Relaxed point defects in CdIn4As4Se (Pmn21)

Each is one defect in a periodic cell, named by the atoms that it adds and removes. Nearby atoms may have rearranged, and its site needn't be the most stable one. Unless it was free, the lattice is the bulk crystal's, which may come from another functional.

Cd in place of one Se atom (As32Cd9In32Se7, charge -4), relaxed in r2SCAN:
80
Lattice="-8.6348 0 6.1161 8.6348 0 6.1161 0 21.6296 0" pbc="T T T"
In 0.003 18.28 0.049
Cd -0.006 1.071 0.107
Se -2.231 1.037 1.606
Se 2.226 1.047 1.592
In -2.154 7.546 3.037
In 2.151 7.548 3.036
In -2.15 11.901 3.032
In 2.148 11.902 3.032
In -2.071 16.211 3.033
In 2.073 16.214 3.034
In 2.084 3.248 3.074
In -2.086 3.251 3.075
Cd -2.079 20.198 3.355
Cd 2.081 20.21 3.351
Cd -0.001 0.222 3.993
As -4.291 16.219 4.515
As 4.292 16.216 4.513
As -4.25 3.256 4.594
As 4.249 3.261 4.589
As -4.32 7.563 4.58
As -0.001 7.552 4.579
As 4.319 7.563 4.574
As -4.324 11.908 4.559
As 4.324 11.907 4.555
As -0.001 11.96 4.576
As 0 16.485 4.634
As -0.002 2.944 4.669
Se -4.393 20.468 4.735
Se 4.39 20.467 4.737
In -0.002 19.311 5.415
In 0.005 5.275 5.988
In 0.002 9.761 6.044
In 0.004 14.233 6.013
Cd -4.278 1.119 6.116
Cd 4.286 1.124 6.114
In -4.284 5.383 6.118
In 4.28 5.385 6.117
In -4.313 9.748 6.079
In 4.314 9.747 6.075
In -4.301 14.107 6.081
In 4.302 14.104 6.078
In -4.215 18.258 6.24
In 4.218 18.254 6.239
Cd -0.018 0.236 6.769
As -1.923 18.346 7.475
As 1.922 18.345 7.469
As -6.481 5.395 7.612
As -2.114 5.403 7.63
As 2.115 5.404 7.637
As 6.478 5.395 7.609
As -6.471 9.72 7.626
As -2.15 9.731 7.614
As 2.153 9.73 7.614
As 6.468 9.719 7.627
As -6.478 14.033 7.604
As 6.476 14.031 7.602
As -2.138 14.066 7.611
As 2.141 14.066 7.613
As -6.433 18.337 7.606
As 6.436 18.334 7.604
Se -2.293 1.096 7.933
Se 2.275 1.097 7.91
In -2.157 7.566 9.139
In 2.158 7.568 9.144
In -2.155 11.917 9.119
In 2.158 11.916 9.121
In -2.173 16.298 9.097
In 2.176 16.3 9.095
Cd -2.19 20.276 9.2
Cd 2.194 20.283 9.186
In -2.186 3.332 9.286
In 2.189 3.322 9.284
As 0.002 16.186 10.641
As 0.001 3.205 10.748
As -0.001 7.581 10.686
As 0.001 11.885 10.668
Se 0.004 20.505 10.799
In -0.001 5.395 12.188
In -0.002 9.743 12.213
In 0 14.066 12.191

Cd in place of one Se atom (As32Cd9In32Se7, charge -1, atomic moments summing to 0.6 μB), relaxed in r2SCAN:
80
Lattice="-8.6348 0 6.1161 8.6348 0 6.1161 0 21.6296 0" pbc="T T T"
Cd 0.051 1.137 0.088
In 0.063 18.328 0.103
As -2.119 18.373 1.586
Se -2.135 1.074 1.666
As 2.165 18.488 1.673
Se 2.079 0.98 1.804
In -2.146 7.553 3.024
In 2.162 7.562 3.035
In -2.153 11.89 3.026
In 2.155 11.898 3.029
In 2.147 16.209 3.001
In 2.122 3.337 3.074
In -2.155 16.198 3.067
Cd -2.359 20.455 3.119
In -2.132 3.28 3.155
Cd 1.89 20.335 3.618
As 0.016 16.198 4.545
As 4.338 16.26 4.525
As -4.333 3.191 4.61
As 0.026 3.153 4.641
As 4.289 3.214 4.595
As 0.004 7.538 4.57
As -4.307 7.578 4.559
As 4.326 7.568 4.568
As -4.311 11.903 4.56
As 0.001 11.905 4.565
As 4.319 11.901 4.557
As -4.348 16.262 4.571
Se 4.396 20.49 4.74
Se -4.589 20.553 4.736
Cd 0.844 0.691 5.357
In 0.251 18.642 5.648
Cd -1.652 21.037 5.73
In -4.3 5.39 6.055
In 0.019 5.352 6.093
In 4.326 5.382 6.078
In -4.314 9.741 6.088
In 0.004 9.726 6.066
In 4.32 9.738 6.088
In -4.304 14.084 6.071
In 0.007 14.078 6.103
In 4.331 14.094 6.051
Cd 4.369 1.117 6.187
In -4.321 18.342 6.248
In 4.341 18.304 6.228
Cd -4.472 1.175 6.301
As -1.966 18.427 7.451
As -6.461 5.424 7.584
As -2.152 5.411 7.614
As 2.172 5.418 7.622
As 6.48 5.374 7.631
As -6.476 9.728 7.62
As -2.151 9.743 7.613
As 2.157 9.732 7.617
As 6.483 9.723 7.617
As -6.464 14.043 7.6
As -2.154 14.085 7.629
As 2.179 14.066 7.615
As 6.465 14.053 7.62
As 2.103 18.373 7.586
Se 2.158 1.082 7.725
Se -2.238 1.095 7.808
In -2.159 7.578 9.136
In -2.158 11.913 9.137
In 2.17 11.906 9.135
In 2.137 16.246 9.127
In -2.128 16.317 9.092
In -2.171 3.336 9.249
In 2.157 3.307 9.2
In 2.161 7.575 9.154
Cd -2.19 20.397 9.187
Cd 1.987 20.441 9.151
As 0.008 3.215 10.714
As -0.005 7.572 10.679
As 0.005 11.91 10.669
As -0.002 16.247 10.689
Se -0.071 20.529 10.844
In -0.002 5.394 12.195
In 0.004 9.743 12.194
In -0.005 14.073 12.207

Cd in place of one Se atom (As32Cd9In32Se7, charge -3, atomic moments summing to 0.5 μB), relaxed in r2SCAN:
80
Lattice="-8.6348 0 6.1161 8.6348 0 6.1161 0 21.6296 0" pbc="T T T"
Cd -0.009 1.086 0.089
Se 2.222 1.07 1.581
In -2.156 7.551 3.041
In 2.15 7.554 3.04
In -2.153 11.891 3.03
In 2.15 11.893 3.029
In -2.067 16.193 3.044
In 2.07 16.197 3.043
In -2.088 3.274 3.097
In 2.08 3.275 3.096
Cd -2.01 20.246 3.128
Cd 2.019 20.251 3.132
Cd -0.004 0.212 4.052
As -4.296 16.21 4.507
As 4.301 16.208 4.5
As -4.255 3.26 4.604
As 4.25 3.264 4.596
As -4.32 7.563 4.58
As -0.003 7.55 4.58
As 4.316 7.563 4.575
As -4.326 11.903 4.556
As -0.001 11.937 4.569
As 4.325 11.903 4.552
As 0.001 16.471 4.648
As -0.003 2.961 4.694
Se -4.225 20.478 4.718
Se 4.23 20.475 4.715
In 0.01 19.208 5.635
In 0.002 5.293 6.005
In 0.003 14.2 5.999
Cd -4.251 1.127 6.128
Cd 4.247 1.131 6.119
In -4.288 5.392 6.125
In 4.283 5.393 6.123
In -4.312 9.743 6.081
In 0.001 9.748 6.053
In 4.312 9.743 6.077
In -4.312 14.093 6.077
In 4.312 14.093 6.074
In -4.204 18.257 6.21
In 4.208 18.251 6.206
Cd -0.007 0.304 6.791
As -1.974 18.376 7.542
As 1.981 18.369 7.542
As -6.483 5.4 7.618
As -2.119 5.411 7.634
As 2.118 5.41 7.638
As 6.475 5.399 7.617
As -6.47 9.719 7.623
As -2.152 9.727 7.616
As 2.152 9.726 7.615
As 6.467 9.717 7.623
As -6.482 14.032 7.606
As 6.479 14.029 7.605
As -2.141 14.052 7.592
As 2.144 14.052 7.594
As -6.447 18.287 7.556
As 6.448 18.281 7.555
Se 6.398 1.069 7.699
Se -2.29 1.095 7.963
Se 2.282 1.094 7.952
In -2.158 7.569 9.15
In -2.158 11.909 9.12
In 2.159 11.908 9.121
In -2.163 16.26 9.078
In 2.171 16.257 9.083
In 2.157 7.569 9.152
In 2.185 3.347 9.297
In -2.185 3.353 9.296
Cd -2.259 20.316 9.262
Cd 2.274 20.315 9.254
As 0.002 16.169 10.618
As -0.002 7.581 10.689
As 0 11.885 10.664
As -0.001 3.219 10.752
Se 0.006 20.507 10.79
In -0.003 5.402 12.2
In -0.002 9.741 12.212
In -0.002 14.057 12.192
In 0.001 18.265 12.225

Cd in place of one As atom (As31Cd9In32Se8, charge +1), relaxed in r2SCAN:
80
Lattice="-8.6348 0 6.1161 8.6348 0 6.1161 0 21.6296 0" pbc="T T T"
Cd -0.015 1.158 0.052
As -2.075 18.367 1.525
Se -2.169 1.071 1.641
Se 2.145 1.118 1.634
As 2.003 9.873 1.657
As -2.005 13.91 1.662
In -2.303 7.501 2.999
In 2.071 7.592 3.011
In -2.067 16.196 3.005
In 2.295 16.302 2.996
In -2.201 3.31 3.084
In 2.116 3.347 3.089
In -2.37 11.602 3.096
In 2.378 12.174 3.079
Cd -2.107 20.456 3.111
Cd 2.207 20.512 3.114
As -0.123 7.452 4.492
As 4.214 7.543 4.544
As -4.456 7.625 4.548
Cd 0 11.906 4.548
As 4.451 16.163 4.541
As -4.215 16.25 4.536
As 0.119 16.345 4.497
As -4.353 3.246 4.584
As -0.044 3.202 4.568
As 4.267 3.208 4.572
As -4.481 11.866 4.587
As 4.476 11.93 4.584
Se 4.355 20.523 4.714
Se -4.257 20.564 4.7
Se 0.047 20.565 4.698
In -4.403 5.427 6.044
In 4.185 9.717 6.012
In -4.19 14.078 6.016
In -0.08 5.333 6.083
In 4.229 5.37 6.051
In -0.333 9.5 6.062
In 8.567 9.755 6.114
In -8.57 14.042 6.115
In 0.338 14.291 6.068
In -8.559 18.298 6.148
In -4.223 18.338 6.145
In 4.415 18.277 6.138
Cd 4.305 1.145 6.182
Cd -4.321 1.174 6.182
Cd -0.009 1.157 6.193
In -4.511 9.743 6.152
In 4.508 14.05 6.161
In 0.084 18.375 6.186
As 6.336 9.616 7.537
As 1.96 9.769 7.467
As -1.965 14.012 7.465
As -6.343 14.174 7.546
As -6.548 5.443 7.589
As -2.242 5.423 7.593
As 2.084 5.417 7.593
As 6.391 5.374 7.568
As 2.257 18.401 7.644
As -6.384 18.452 7.62
As -2.352 9.703 7.678
As 2.349 14.085 7.689
As -2.081 18.405 7.655
Se -2.17 1.087 7.772
Se 2.15 1.106 7.772
In 2.046 7.601 9.076
In -2.074 11.922 9.086
In 2.072 11.863 9.089
In -2.051 16.191 9.067
In -2.209 3.331 9.207
In 2.118 3.339 9.226
In -2.232 7.53 9.188
In 2.234 16.27 9.178
Cd 2.221 20.487 9.234
Cd -2.114 20.479 9.26
As -0.051 3.237 10.694
As -0.056 7.605 10.682
As -0.001 11.898 10.689
As 0.056 16.185 10.671
Se 0.057 20.533 10.819
In -0.064 5.406 12.174

Cd in place of one As atom (As31Cd9In32Se8, charge +3), relaxed in r2SCAN:
80
Lattice="-8.6348 0 6.1161 8.6348 0 6.1161 0 21.6296 0" pbc="T T T"
In 0.002 18.329 0.044
Cd 0.001 1.155 0.074
As -2.151 18.431 1.531
As 2.153 18.434 1.533
Se -2.158 1.097 1.644
Se 2.159 1.097 1.643
In -2.53 11.896 2.741
In 2.529 11.896 2.737
In -2.198 7.504 3.034
In 2.199 7.503 3.034
In -2.193 16.295 3.024
In 2.191 16.297 3.025
In -2.158 3.313 3.101
In 2.165 3.312 3.103
Cd -2.163 20.509 3.13
Cd 2.163 20.512 3.133
As 0 7.513 4.51
As -4.338 16.265 4.541
As -0.002 16.277 4.513
As 4.336 16.263 4.54
As -4.314 3.21 4.577
As 0.003 3.202 4.569
As 4.322 3.211 4.578
As -4.337 7.525 4.555
As 4.337 7.527 4.555
As -4.363 11.899 4.591
Cd 0 11.889 4.563
As 4.358 11.899 4.584
Se -4.32 20.551 4.703
Se -0.001 20.562 4.695
Se 4.32 20.552 4.703
In -4.322 9.675 6.037
In 4.318 9.678 6.036
In -4.327 14.122 6.037
In 4.319 14.12 6.036
In -4.324 5.344 6.078
In 0.001 5.322 6.08
In 4.326 5.345 6.078
Cd -4.316 1.155 6.193
Cd 0 1.158 6.203
Cd 4.319 1.156 6.193
In -4.328 18.358 6.169
In 0.001 18.388 6.173
In 4.331 18.357 6.167
In -0.001 9.356 6.314
In -0.003 14.421 6.311
As -6.48 5.394 7.594
As -2.159 5.394 7.587
As 2.161 5.394 7.587
As 6.482 5.396 7.594
As -6.493 9.665 7.596
As -2.209 9.729 7.63
As 2.204 9.725 7.632
As 6.489 9.664 7.595
As -6.496 14.126 7.599
As -2.212 14.056 7.628
As 2.204 14.059 7.63
As 6.488 14.127 7.596
As -2.163 18.433 7.637
As 2.165 18.431 7.636
Se -2.16 1.095 7.765
Se 2.161 1.094 7.763
In -2.149 7.503 9.143
In 2.149 7.501 9.144
In -2.112 11.893 9.14
In 2.112 11.892 9.14
In -2.147 16.294 9.125
In 2.147 16.295 9.127
In -2.153 3.313 9.222
In 2.16 3.311 9.223
Cd -2.153 20.505 9.254
Cd 2.155 20.505 9.252
As 0.003 3.219 10.7
As -0.001 7.56 10.666
As 0 11.898 10.689
As -0.001 16.232 10.654
Se 0.001 20.54 10.827
In 0.001 5.373 12.182
In -0.001 9.717 12.156
In -0.003 14.08 12.154

Cd in place of one As atom (As31Cd9In32Se8, charge -1), relaxed in r2SCAN:
80
Lattice="-8.6348 0 6.1161 8.6348 0 6.1161 0 21.6296 0" pbc="T T T"
In -0.001 9.773 0.031
In 0.002 14.021 0.031
In 0 18.277 0.03
Cd 0.001 1.162 0.052
Se -2.163 1.095 1.635
Se 2.161 1.096 1.636
As -2.172 9.775 1.559
As 2.168 9.775 1.564
As -2.171 14.008 1.56
As 2.172 14.011 1.563
In -2.175 7.569 2.998
In 2.17 7.565 2.998
In -2.176 16.225 2.981
In 2.175 16.233 2.98
In -2.154 3.342 3.082
In 2.154 3.343 3.082
Cd -2.15 20.466 3.098
Cd 2.15 20.466 3.099
In -2.345 11.892 3.232
In 2.348 11.894 3.228
As -0.003 7.35 4.479
As 4.318 7.588 4.55
As -4.318 16.202 4.54
As 4.32 16.201 4.535
As 0 16.454 4.461
As -4.298 3.23 4.587
As 0 3.177 4.571
As 4.299 3.231 4.585
As -4.32 7.586 4.556
As -4.553 11.897 4.586
Cd -0.003 11.904 4.571
As 4.546 11.897 4.591
Se -4.293 20.547 4.708
Se 4.292 20.547 4.708
Se -0.001 20.593 4.694
In 0.007 9.536 5.866
In 0.012 14.272 5.862
In -0.001 5.306 6.099
In -4.298 5.413 6.054
In 4.299 5.416 6.05
In -4.342 9.739 6.109
In 4.337 9.735 6.111
In -4.338 14.054 6.107
In 4.339 14.059 6.111
In -4.294 18.292 6.139
In 4.301 18.29 6.136
Cd -4.303 1.161 6.182
Cd 0.001 1.153 6.205
Cd 4.303 1.161 6.182
In 0.001 18.394 6.189
As -2.107 9.713 7.534
As 2.104 9.706 7.545
As -2.103 14.072 7.532
As 2.105 14.078 7.545
As -6.463 5.411 7.569
As -2.158 5.427 7.619
As 2.158 5.427 7.616
As 6.459 5.413 7.572
As -6.459 18.408 7.608
As 6.46 18.403 7.613
As -2.16 18.391 7.669
As 2.165 18.39 7.666
Se -2.16 1.095 7.79
Se 2.159 1.095 7.79
In -2.057 11.894 9.045
In 2.049 11.893 9.046
In -2.154 7.614 9.142
In 2.154 7.606 9.148
In -2.152 16.181 9.126
In 2.155 16.189 9.132
In -2.169 3.347 9.228
In 2.172 3.347 9.227
Cd -2.172 20.465 9.254
Cd 2.174 20.464 9.253
As 0.001 3.243 10.7
As -0.002 7.619 10.694
As -0.004 11.898 10.681
As -0.001 16.168 10.679
Se 0 20.535 10.825
In -0.002 5.428 12.175

Cd in place of one As atom (As31Cd9In32Se8, charge -3), relaxed in r2SCAN:
80
Lattice="-8.6348 0 6.1161 8.6348 0 6.1161 0 21.6296 0" pbc="T T T"
In 0.001 18.287 0.027
Cd -0.001 1.161 0.086
Se -2.172 1.091 1.657
Se 2.171 1.092 1.657
In -2.066 11.889 2.926
In 2.07 11.892 2.924
In -2.118 7.609 2.987
In 2.115 7.613 2.987
In -2.12 16.183 2.973
In 2.12 16.184 2.974
In -2.152 3.35 3.094
In 2.155 3.351 3.093
Cd -2.152 20.453 3.12
Cd 2.151 20.454 3.12
As -4.252 11.896 4.497
As 4.254 11.895 4.495
As -4.249 16.248 4.543
As 4.249 16.25 4.543
As -4.309 3.242 4.593
As 0.002 3.215 4.589
As 4.312 3.241 4.59
As -4.247 7.544 4.554
As 4.244 7.542 4.553
As -0.002 7.602 4.575
Cd 0.003 11.906 4.552
As -0.001 16.192 4.557
Se -4.31 20.539 4.718
Se 4.309 20.54 4.716
Se -0.001 20.578 4.71
In 0.004 5.431 6.025
In 4.238 9.75 6.035
In -4.241 9.752 6.036
In -4.239 14.043 6.035
In 4.239 14.044 6.033
In -4.29 5.421 6.093
In 4.289 5.418 6.093
In 0.003 18.281 6.108
Cd -4.31 1.161 6.169
Cd 0.002 1.164 6.193
Cd 4.311 1.161 6.168
In -0.005 9.812 6.152
In -0.003 13.996 6.154
In -4.288 18.282 6.187
In 4.291 18.284 6.187
As -6.416 9.702 7.501
As 6.412 9.702 7.504
As -6.412 14.081 7.503
As 6.411 14.078 7.505
As -6.48 5.415 7.586
As -2.134 5.418 7.616
As 2.136 5.416 7.619
As 6.478 5.412 7.585
As -6.48 18.4 7.632
As 6.481 18.401 7.632
As -2.177 9.693 7.687
As 2.169 9.694 7.683
As -2.176 14.093 7.688
As 2.171 14.092 7.685
As -2.128 18.398 7.663
As 2.132 18.4 7.665
Se -2.163 1.095 7.782
Se 2.165 1.095 7.782
In -2.157 3.348 9.222
In 2.16 3.346 9.225
In -2.211 7.57 9.191
In 2.209 7.573 9.189
In -2.185 11.894 9.191
In 2.188 11.893 9.19
In -2.207 16.226 9.179
In 2.208 16.225 9.177
Cd -2.16 20.461 9.244
Cd 2.161 20.462 9.246
As 0.001 16.231 10.643
As 0.001 3.218 10.712
As -0.001 7.556 10.653
As 0 11.896 10.665
Se -0.001 20.562 10.833
In 0 5.415 12.17
In -0.003 9.733 12.191
In -0.001 14.059 12.193

Cd in place of one As atom (As31Cd9In32Se8, charge +2, atomic moments summing to 0.5 μB), relaxed in r2SCAN:
80
Lattice="-8.6348 0 6.1161 8.6348 0 6.1161 0 21.6296 0" pbc="T T T"
In 0.001 18.313 0.034
Cd 0.001 1.155 0.066
As -2.154 18.419 1.526
As 2.154 18.42 1.525
Se -2.157 1.098 1.643
Se 2.158 1.097 1.642
In 2.41 11.893 2.949
In -2.196 7.545 3.001
In 2.194 7.541 3.002
In -2.4 11.895 2.961
In -2.191 16.255 2.994
In 2.185 16.257 2.996
In -2.159 3.325 3.094
In 2.164 3.323 3.094
Cd -2.162 20.498 3.123
Cd 2.162 20.498 3.124
As -0.002 7.518 4.491
As -4.327 7.554 4.55
As 4.326 7.555 4.547
Cd 0.003 11.888 4.505
As -4.329 16.236 4.537
As 4.326 16.235 4.533
As -0.004 16.274 4.496
As -4.314 3.221 4.577
As 0.003 3.213 4.569
As 4.32 3.221 4.577
As -4.436 11.897 4.577
As 4.429 11.898 4.576
Se -4.317 20.544 4.704
Se 4.317 20.544 4.704
Se -0.001 20.558 4.696
In -4.346 9.709 6.044
In 4.345 9.708 6.045
In -4.352 14.086 6.043
In 4.345 14.089 6.044
In 0.002 5.347 6.074
In -4.322 5.374 6.064
In 4.325 5.375 6.063
Cd -4.318 1.156 6.184
Cd 0.001 1.161 6.198
Cd 4.321 1.156 6.184
In -4.327 18.328 6.156
In 4.33 18.327 6.153
In 0.001 18.368 6.169
In 0.004 9.365 6.293
In 0.001 14.407 6.287
As -6.478 5.405 7.587
As -2.16 5.409 7.586
As 2.163 5.41 7.586
As 6.48 5.407 7.588
As -6.483 9.716 7.616
As -2.206 9.736 7.608
As 2.207 9.731 7.615
As 6.478 9.719 7.615
As -2.209 14.046 7.607
As -6.486 14.071 7.621
As 2.205 14.052 7.614
As 6.477 14.071 7.619
As -2.164 18.417 7.637
As 2.167 18.417 7.635
Se -2.162 1.096 7.763
Se 2.163 1.096 7.762
In -2.154 7.53 9.141
In 2.152 7.527 9.145
In -2.089 11.893 9.13
In 2.086 11.893 9.13
In -2.151 16.266 9.124
In 2.149 16.27 9.129
In -2.155 3.324 9.215
In 2.161 3.323 9.215
Cd -2.158 20.494 9.246
Cd 2.16 20.494 9.244
As 0.003 3.227 10.695
As -0.002 7.58 10.667
As -0.001 11.897 10.694
As -0.002 16.208 10.657
Se 0.001 20.537 10.82
In 0.001 5.39 12.173
In -0.002 9.727 12.192
In -0.004 14.065 12.194

Cd in place of one As atom (As31Cd9In32Se8, charge -2, atomic moments summing to 0.5 μB), relaxed in r2SCAN:
80
Lattice="-8.6348 0 6.1161 8.6348 0 6.1161 0 21.6296 0" pbc="T T T"
In -0.002 9.756 0.003
In -0.001 14.033 0.002
In 0.001 18.278 0.026
Cd 0 1.161 0.064
Se -2.167 1.094 1.642
Se 2.166 1.094 1.642
In -2.147 7.586 2.992
In 2.144 7.584 2.993
In -2.148 16.208 2.977
In 2.147 16.211 2.978
In -2.153 3.346 3.085
In 2.154 3.346 3.085
In -2.228 11.89 3.111
In 2.235 11.889 3.105
Cd -2.15 20.461 3.105
Cd 2.151 20.461 3.105
As -0.002 7.453 4.525
As -4.43 11.895 4.547
As 4.428 11.894 4.549
As -4.283 16.223 4.542
As 4.284 16.224 4.539
As 0 16.348 4.51
As -4.303 3.236 4.588
As 0.001 3.194 4.577
As 4.304 3.236 4.587
As -4.285 7.566 4.553
As 4.283 7.566 4.55
Cd 0.002 11.905 4.563
Se -4.298 20.545 4.714
Se 4.298 20.545 4.712
Se 0 20.59 4.7
In 0.001 9.651 5.981
In 0.004 14.157 5.983
In -4.294 5.418 6.071
In 0 5.356 6.071
In 4.294 5.417 6.069
In -4.301 9.743 6.076
In 4.298 9.74 6.078
In -4.301 14.049 6.075
In 4.299 14.053 6.076
Cd -4.304 1.163 6.176
Cd 0.001 1.161 6.2
Cd 4.305 1.162 6.175
In -4.291 18.287 6.161
In 4.296 18.287 6.16
In 0.002 18.354 6.159
As -6.471 5.412 7.576
As -2.149 5.423 7.62
As 2.149 5.422 7.619
As 6.468 5.412 7.577
As -6.443 9.74 7.6
As -2.138 9.7 7.6
As 2.133 9.697 7.603
As 6.439 9.742 7.6
As -6.443 14.04 7.603
As 6.44 14.038 7.602
As -2.137 14.083 7.601
As 2.135 14.086 7.606
As -6.469 18.405 7.618
As 6.471 18.404 7.619
As -2.147 18.396 7.67
As 2.151 18.396 7.669
Se -2.161 1.096 7.787
Se 2.161 1.095 7.787
In -2.108 11.892 9.101
In 2.105 11.891 9.101
In -2.164 3.349 9.225
In 2.166 3.348 9.226
In -2.181 7.597 9.165
In 2.181 7.595 9.167
In -2.18 16.198 9.151
In 2.183 16.201 9.154
Cd -2.168 20.464 9.252
Cd 2.171 20.464 9.252
As 0.001 3.234 10.705
As -0.001 7.594 10.675
As -0.002 11.894 10.673
As 0 16.192 10.663
Se 0 20.546 10.828
In -0.001 5.426 12.172

Cd in place of one In atom (As32Cd9In31Se8, charge -1), relaxed in r2SCAN:
80
Lattice="-8.6348 0 6.1161 8.6348 0 6.1161 0 21.6296 0" pbc="T T T"
In 0.001 18.287 0.04
Cd -0.001 1.165 0.065
As -2.158 18.391 1.533
As 2.159 18.391 1.533
Se -2.161 1.097 1.657
Se 2.158 1.097 1.657
In -2.18 7.611 3.023
In 2.18 7.611 3.022
In -2.179 11.859 3.022
In 2.18 11.859 3.022
In -2.158 16.201 3.003
In 2.158 16.201 3.004
In -2.159 3.358 3.096
In 2.159 3.359 3.094
Cd -2.16 20.472 3.121
Cd 2.16 20.471 3.122
As 0 7.584 4.54
As 0 11.894 4.538
As -4.321 16.205 4.535
As -0.001 16.206 4.54
As 4.32 16.205 4.535
As -4.321 3.241 4.582
As 0 3.241 4.586
As 4.321 3.242 4.58
As -4.334 7.586 4.555
As 4.333 7.586 4.555
As -4.334 11.892 4.553
As 4.333 11.891 4.554
Se -4.319 20.536 4.715
Se -0.001 20.537 4.713
Se 4.318 20.537 4.716
In -4.336 5.424 6.065
In -0.001 5.428 6.062
In 4.332 5.424 6.064
In -4.333 9.738 6.111
In 0.001 9.739 6.078
In 4.334 9.737 6.113
In -4.333 14.043 6.076
In -0.001 14.04 6.074
In 4.332 14.043 6.076
Cd -4.32 1.169 6.176
Cd 0 1.168 6.177
Cd 4.319 1.171 6.176
In -4.319 18.282 6.155
In 0 18.286 6.156
In 4.321 18.283 6.155
As -6.489 5.436 7.6
As -2.169 5.423 7.584
As 2.166 5.423 7.583
As 6.485 5.436 7.601
As -6.485 9.735 7.606
As -2.154 9.735 7.605
As 2.154 9.734 7.607
As 6.486 9.735 7.607
As -6.486 14.038 7.612
As 6.485 14.038 7.611
As -2.167 14.051 7.595
As 2.166 14.051 7.594
As -2.159 18.395 7.644
As 2.16 18.395 7.644
Se -2.161 1.093 7.767
Se 2.159 1.093 7.767
In -2.131 7.573 9.141
In 2.131 7.572 9.143
In -2.133 11.897 9.142
In 2.132 11.897 9.141
In -2.156 16.208 9.117
In 2.155 16.208 9.117
In -2.154 3.351 9.207
In 2.155 3.351 9.207
Cd -2.159 20.472 9.237
Cd 2.159 20.472 9.237
As 0 3.231 10.702
As -0.001 7.587 10.665
As 0 11.895 10.661
As -0.001 16.213 10.654
Se -0.001 20.537 10.83
In -0.003 5.436 12.155
Cd 0.002 9.741 12.192
In 0 14.031 12.169

In in place of one Se atom (As32Cd8In33Se7, charge +3), relaxed in r2SCAN:
80
Lattice="-8.6348 0 6.1161 8.6348 0 6.1161 0 21.6296 0" pbc="T T T"
In 0.005 18.272 0.03
Cd -0.011 1.214 0.05
As -2.148 18.304 1.529
Se -2.162 1.172 1.645
As 2.138 18.324 1.558
Se 2.121 1.143 1.676
Cd -2.585 20.501 2.743
Cd 2.634 20.494 2.817
In -2.159 7.609 3.018
In 2.159 7.61 3.02
In -2.157 11.858 3.021
In 2.164 11.856 3.023
In -2.184 16.129 3.021
In 2.191 16.128 3.021
In -2.192 3.432 3.103
In 2.194 3.429 3.1
As 0 3.325 4.531
As -4.315 7.601 4.532
As 0 7.613 4.528
As 4.316 7.596 4.534
As 0.003 11.847 4.527
As -4.311 11.871 4.537
As 4.318 11.875 4.538
As -4.315 16.115 4.542
As 0.003 16.1 4.507
As 4.32 16.15 4.548
As -4.321 3.314 4.589
As 4.326 3.283 4.581
Se -4.33 20.533 4.793
Se 4.342 20.538 4.787
In -1.472 20.599 5.731
In -4.323 5.487 6.082
In 0.007 5.495 6.058
In 4.321 5.469 6.071
In -4.313 9.731 6.078
In 0.003 9.726 6.096
In 4.317 9.731 6.078
In 0.012 13.936 6.086
In -4.321 13.965 6.106
In 4.327 13.979 6.097
In -4.381 18.15 6.141
In 4.342 18.216 6.121
Cd 4.325 1.244 6.159
Cd -4.406 1.301 6.18
Cd 0.075 1.643 6.432
In 0.071 17.818 6.406
As -6.485 5.463 7.585
As -2.152 5.462 7.577
As 2.158 5.452 7.58
As 6.479 5.461 7.584
As -6.471 9.736 7.589
As -2.161 9.738 7.597
As 2.164 9.734 7.597
As 6.476 9.736 7.587
As -6.483 14.012 7.603
As -2.149 14.021 7.6
As 2.163 14.017 7.604
As 6.489 14.014 7.602
As -2.188 18.396 7.656
As 2.231 18.38 7.691
Se -2.194 1.051 7.78
Se 2.214 1.104 7.816
In -2.156 7.609 9.146
In 2.159 7.6 9.138
In 2.163 11.861 9.147
In 2.17 16.137 9.145
In 2.167 3.425 9.227
In -2.151 3.46 9.244
In -2.155 11.863 9.151
In -2.15 16.11 9.177
Cd 2.073 20.482 9.232
Cd -2.113 20.45 9.355
As 0.009 3.263 10.694
As 0.003 7.596 10.654
As 0.004 11.88 10.656
As 0.016 16.196 10.667
Se 0.027 20.547 10.896
In -0.003 5.456 12.176
In 0.003 9.734 12.199
In 0.003 14.007 12.19
